Relaxed surfaces of Tb2Sc2SiSnO (C2/m)

Miller indices refer to the conventional cell with roughly a = 16.4 Å, b = 4.3 Å, c = 8.6 Å, beta = 105.5°. A slab's termination, or an adsorbate's site, needn't be the most stable one. Unless it was free, the lattice is the bulk crystal's, which may come from another functional.

A (100) slab (2 O, 4 Sc, 2 Si, 2 Sn and 4 Tb atoms, net moment 1.9 μB), relaxed in RPBE:
14
Lattice="4.3213 0 0 0 8.7073 0 0 0 21.0295" pbc="T T F"
Tb 0 0.212 7.981
Tb 0 4.142 7.981
Sn 2.161 6.531 8.138
Si 2.161 2.177 8.601
Sc 0 6.53 10.438
O 0 0 10.515
Sc 2.161 0 10.515
O 0 4.354 10.515
Sc 2.161 4.354 10.515
Sc 0 2.177 10.592
Si 2.161 6.53 12.429
Sn 2.161 2.177 12.891
Tb 0 4.566 13.049
Tb 0 8.495 13.049

A (100) slab with N added as an adsorbate (1 N, 4 O, 8 Sc, 4 Si, 4 Sn and 8 Tb atoms, net moment 0.3 μB), relaxed in RPBE with the first 20 atoms held:
29
Lattice="8.6426 0 0 0 8.7073 0 0 0 21.0295" pbc="T T F"
Tb 0 0.212 6.731
Tb 4.321 0.212 6.731
Tb 0 4.142 6.731
Tb 4.321 4.142 6.731
Sn 2.161 6.531 6.888
Sn 6.482 6.531 6.888
Si 2.161 2.177 7.351
Si 6.482 2.177 7.351
Sc 0 6.53 9.188
Sc 4.321 6.53 9.188
O 0 0 9.265
Sc 2.161 0 9.265
O 4.321 0 9.265
Sc 6.482 0 9.265
Sc 0 2.177 9.342
Sc 4.321 2.177 9.342
O 0 4.354 9.265
Sc 2.161 4.354 9.265
O 4.321 4.354 9.265
Sc 6.482 4.354 9.265
Si 2.177 6.53 11.05
Si 6.48 6.53 11.175
Sn 2.159 2.177 11.637
Sn 6.507 2.177 11.638
Tb 4.344 4.534 11.82
Tb 4.344 8.527 11.82
Tb 0.178 4.757 12.02
Tb 0.178 8.304 12.02
N 1.362 6.531 12.696
